Relaxed structures: Pnnm CuSe2(010) on Pm-3m ScAl3(111)

6 cells of CuSe2(010) on 4 of ScAl3(111), with [100] along [1-21]; the film is strained by +2.9% and −0.2% in the plane and −1.5% along its normal. The learned potential PET-MAD placed the film on the substrate, for up to three pairs of terminations. DFT then relaxed up to 6 Å on each side of the interface, with the rest of the substrate held and the rest of the film rigid, and the same atoms of each slab alone.

The interface (60 Al, 24 Cu, 20 Sc and 48 Se atoms), relaxed in r2SCAN+rVV10:
152
Lattice="0 9.9926 0 -11.5384 0 0 0 0 35.84" pbc="T T F"
Al -10.08 0.847 6.62
Al -7.231 0.847 6.622
Al -4.311 0.847 6.62
Al -1.462 0.847 6.622
Al -8.656 3.308 6.621
Al -2.887 3.308 6.621
Al -10.116 5.843 6.622
Al -7.195 5.844 6.62
Al -4.347 5.843 6.622
Al -1.426 5.844 6.62
Al -5.771 8.304 6.621
Al -0.002 8.304 6.621
Sc -5.774 3.335 6.707
Sc -0.005 3.335 6.707
Sc -8.659 8.331 6.707
Sc -2.889 8.331 6.707
Al -8.657 0.013 9.021
Al -2.888 0.013 9.021
Al -10.088 2.494 9.022
Al -7.224 2.494 9.022
Al -4.318 2.494 9.022
Al -1.455 2.494 9.022
Al -5.772 5.01 9.021
Al -0.003 5.01 9.021
Al -10.109 7.49 9.022
Al -7.203 7.49 9.022
Al -4.34 7.49 9.022
Al -1.434 7.49 9.022
Sc -5.772 0.001 9.084
Sc -0.003 0.001 9.084
Sc -8.657 4.997 9.084
Sc -2.888 4.997 9.084
Sc -8.654 1.665 11.402
Al -5.769 1.665 11.402
Sc -2.885 1.665 11.402
Al 0 1.665 11.402
Al -10.096 4.164 11.402
Al -7.212 4.164 11.402
Al -4.327 4.164 11.402
Al -1.442 4.164 11.402
Al -8.654 6.662 11.402
Sc -5.769 6.662 11.402
Al -2.885 6.662 11.402
Sc 0 6.662 11.402
Al -10.096 9.16 11.402
Al -7.212 9.16 11.402
Al -4.327 9.16 11.402
Al -1.442 9.16 11.402
Al -1.434 0.829 13.715
Al -8.66 3.375 13.668
Al -11.528 8.335 13.691
Sc -2.887 8.328 13.723
Al -5.79 8.372 13.727
Al -7.239 0.839 13.764
Al -4.307 0.832 13.781
Al -10.045 0.864 13.752
Sc -5.771 3.301 13.758
Al -2.872 3.328 13.793
Sc -0.015 3.328 13.765
Al -10.109 5.832 13.783
Al -7.177 5.847 13.801
Al -4.307 5.816 13.816
Al -1.445 5.844 13.833
Sc -8.662 8.34 13.889
Al -10.038 2.522 15.982
Al -7.311 2.532 15.978
Sc -11.473 9.913 16.005
Al -2.742 9.899 16.042
Al -4.261 2.468 16.076
Al -5.672 4.901 16.111
Al -0.033 4.883 16.121
Sc -8.656 5.035 16.149
Al -4.38 7.47 16.052
Sc -5.816 0.013 16.207
Al -1.461 2.343 16.189
Al -10.223 7.476 16.159
Al -7.104 7.505 16.216
Al -1.423 7.491 16.186
Sc -2.835 4.884 16.267
Al -8.813 9.466 17.626
Se -3.959 0.772 17.913
Se -10.598 1.238 17.949
Se -7.217 1.292 18.021
Se -10.361 5.844 18.007
Se -6.913 5.785 17.99
Se -3.034 6.832 17.952
Se -1.554 3.562 18.358
Cu -3.328 2.456 19.621
Cu -11.159 2.845 19.719
Cu -10.996 7.518 19.688
Cu -6.86 7.434 19.776
Se -8.9 8.643 19.846
Se -1.107 9.158 19.878
Cu -7.096 2.809 19.974
Se -5.065 3.964 20.021
Cu -3.077 7.956 20.109
Se -5.164 8.998 20.13
Se -9.133 3.981 20.157
Se -11.06 1.342 21.612
Se -3.19 1.256 21.66
Se -10.977 6.227 21.697
Se -3.156 6.215 21.716
Se -7.145 1.215 21.751
Se -7.016 6.166 21.782
Cu -5.116 4.627 22.423
Cu -9.055 9.715 22.377
Cu -1.3 9.699 22.364
Cu -9.012 4.685 22.477
Cu -1.279 4.745 22.531
Cu -5.196 9.653 22.476
Se -10.955 3.161 23.115
Se -3.154 3.156 23.062
Se -7.11 8.082 23.141
Se -10.97 8.161 23.058
Se -7.108 3.066 23.196
Se -3.161 8.092 23.152
Se -9.009 0.616 24.78
Se -5.163 0.616 24.78
Se -1.317 0.616 24.78
Se -9.009 5.612 24.78
Se -5.163 5.612 24.78
Se -1.317 5.612 24.78
Cu -10.936 2.152 25.511
Cu -7.09 2.152 25.511
Cu -3.244 2.152 25.511
Cu -10.936 7.148 25.511
Cu -7.09 7.148 25.511
Cu -3.244 7.148 25.511
Se -9.012 3.693 26.122
Se -5.166 3.693 26.122
Se -1.32 3.693 26.122
Se -9.012 8.69 26.122
Se -5.166 8.69 26.122
Se -1.32 8.69 26.122
Se -10.936 1.299 28.024
Se -7.09 1.299 28.024
Se -3.244 1.299 28.024
Se -10.936 6.295 28.024
Se -7.09 6.295 28.024
Se -3.244 6.295 28.024
Cu -9.015 4.635 28.373
Cu -5.169 4.635 28.373
Cu -1.323 4.635 28.373
Cu -9.015 9.631 28.373
Cu -5.169 9.631 28.373
Cu -1.323 9.631 28.373
Se -10.94 3.302 29.269
Se -7.094 3.302 29.269
Se -3.247 3.302 29.269
Se -10.94 8.299 29.269
Se -7.094 8.299 29.269
Se -3.247 8.299 29.269

The strained slab of Pnnm CuSe2(010) alone (24 Cu and 48 Se atoms), relaxed in r2SCAN+rVV10:
72
Lattice="0 9.9926 0 -11.5384 0 0 0 0 24" pbc="T T F"
Se -8.997 0.858 6.668
Se -5.15 0.858 6.667
Se -1.304 0.858 6.667
Se -8.997 5.855 6.668
Se -5.15 5.854 6.667
Se -1.304 5.854 6.667
Cu -10.92 2.207 7.545
Cu -7.074 2.207 7.545
Cu -3.228 2.207 7.545
Cu -10.92 7.204 7.546
Cu -7.074 7.203 7.546
Cu -3.228 7.203 7.545
Se -8.997 3.835 7.897
Se -5.151 3.835 7.896
Se -1.304 3.835 7.896
Se -8.997 8.831 7.898
Se -5.151 8.831 7.897
Se -1.305 8.831 7.897
Se -10.919 1.243 9.804
Se -7.072 1.244 9.804
Se -3.226 1.243 9.804
Se -10.918 6.239 9.804
Se -7.072 6.239 9.804
Se -3.226 6.24 9.804
Cu -8.995 4.698 10.464
Cu -5.149 4.699 10.463
Cu -1.303 4.699 10.464
Cu -8.996 9.695 10.463
Cu -5.15 9.695 10.464
Cu -1.304 9.695 10.463
Se -10.919 3.153 11.15
Se -7.072 3.153 11.151
Se -3.226 3.153 11.15
Se -10.919 8.149 11.151
Se -7.073 8.149 11.151
Se -3.227 8.15 11.151
Se -8.993 0.664 12.842
Se -5.147 0.664 12.842
Se -1.301 0.664 12.842
Se -8.993 5.66 12.842
Se -5.147 5.66 12.842
Se -1.301 5.66 12.842
Cu -10.92 2.201 13.573
Cu -7.074 2.201 13.573
Cu -3.228 2.201 13.573
Cu -10.92 7.197 13.573
Cu -7.074 7.197 13.573
Cu -3.228 7.197 13.573
Se -8.996 3.742 14.185
Se -5.15 3.742 14.185
Se -1.304 3.742 14.185
Se -8.996 8.738 14.185
Se -5.15 8.738 14.185
Se -1.304 8.738 14.185
Se -10.92 1.348 16.087
Se -7.074 1.348 16.087
Se -3.228 1.348 16.087
Se -10.92 6.344 16.087
Se -7.074 6.344 16.087
Se -3.228 6.344 16.087
Cu -9 4.683 16.436
Cu -5.154 4.683 16.436
Cu -1.308 4.683 16.436
Cu -9 9.68 16.436
Cu -5.154 9.68 16.436
Cu -1.308 9.68 16.436
Se -10.924 3.351 17.332
Se -7.078 3.351 17.332
Se -3.232 3.351 17.332
Se -10.924 8.347 17.332
Se -7.078 8.347 17.332
Se -3.232 8.347 17.332
